Relaxed crystal structures

KLiTe (P4/nmm), relaxed in r2SCAN:
{"group": "P4/nmm", "origin": 2, "cell": {"a": 4.835, "c": 7.717}, "sites": [["Li", "2a", 0.75, 0.25, 0], ["K", "2c", 0.25, 0.25, 0.6649], ["Te", "2c", 0.25, 0.25, 0.1992]]}

Cs2Te (Pnma), relaxed in r2SCAN:
{"group": "Pnma", "cell": {"a": 9.405, "b": 5.85, "c": 11.607}, "sites": [["Cs", "4c", 0.031, 0.25, 0.1768], ["Cs", "4c", 0.1497, 0.25, 0.5721], ["Te", "4c", 0.7448, 0.25, 0.6144]]}

CsLiTe (P4/nmm), relaxed in r2SCAN:
{"group": "P4/nmm", "origin": 2, "cell": {"a": 5.063, "c": 8.328}, "sites": [["Li", "2a", 0.75, 0.25, 0], ["Cs", "2c", 0.25, 0.25, 0.6601], ["Te", "2c", 0.25, 0.25, 0.1737]]}

CsLiTe (P4/nmm), relaxed in r2SCANh:
{"group": "P4/nmm", "origin": 2, "cell": {"a": 5.058, "c": 8.313}, "sites": [["Li", "2a", 0.75, 0.25, 0], ["Cs", "2c", 0.25, 0.25, 0.6605], ["Te", "2c", 0.25, 0.25, 0.1737]]}

Cs2Li4Te3 (I4/mmm), relaxed in r2SCAN:
{"group": "I4/mmm", "cell": {"a": 4.88, "c": 23.566}, "sites": [["Te", "2a", 0, 0, 0], ["Li", "8g", 0, 0.5, 0.066], ["Cs", "4e", 0, 0, 0.1945], ["Te", "4e", 0, 0, 0.3688]]}

CsLi3Te2 (P4/nmm), relaxed in r2SCAN:
{"group": "P4/nmm", "origin": 2, "cell": {"a": 4.805, "c": 15.113}, "sites": [["Li", "2a", 0.75, 0.25, 0], ["Li", "4f", 0.75, 0.25, 0.2089], ["Te", "2c", 0.25, 0.25, 0.1049], ["Te", "2c", 0.25, 0.25, 0.6879], ["Cs", "2c", 0.25, 0.25, 0.4134]]}

CsNaTe (P4/nmm), relaxed in r2SCAN:
{"group": "P4/nmm", "origin": 2, "cell": {"a": 5.33, "c": 8.589}, "sites": [["Na", "2a", 0.75, 0.25, 0], ["Cs", "2c", 0.25, 0.25, 0.6566], ["Te", "2c", 0.25, 0.25, 0.1989]]}

Cs2Li4Te2Se (I4/mmm), relaxed in r2SCAN:
{"group": "I4/mmm", "cell": {"a": 4.74, "c": 23.44}, "sites": [["Se", "2a", 0, 0, 0], ["Li", "8g", 0, 0.5, 0.0609], ["Cs", "4e", 0, 0, 0.1945], ["Te", "4e", 0, 0, 0.3724]]}

NaLiTe (Pnma), relaxed in r2SCAN:
{"group": "Pnma", "cell": {"a": 7.688, "b": 4.587, "c": 8.338}, "sites": [["Na", "4c", 0.0157, 0.25, 0.1849], ["Li", "4c", 0.1424, 0.25, 0.5711], ["Te", "4c", 0.774, 0.25, 0.6079]]}

CsLi3Te2 (C2/m), relaxed in r2SCAN:
{"group": "C2/m", "cell": {"a": 18.197, "b": 4.727, "c": 9.273, "beta": 113.04}, "sites": [["Cs", "4i", 0.8686, 0, 0.4584], ["Li", "4i", 0.4062, 0, 0.8757], ["Li", "4i", 0.934, 0, 0.1005], ["Li", "4i", 0.3096, 0, 0.0354], ["Te", "4i", 0.1968, 0, 0.1674], ["Te", "4i", 0.4741, 0, 0.2328]]}

CsLi3Te2 (P-3m1), relaxed in r2SCAN:
{"group": "P-3m1", "cell": {"a": 4.733, "c": 8.949}, "sites": [["Cs", "1a", 0, 0, 0], ["Li", "1b", 0, 0, 0.5], ["Li", "2d", "1/3", "2/3", 0.6255], ["Te", "2d", "1/3", "2/3", 0.3093]]}
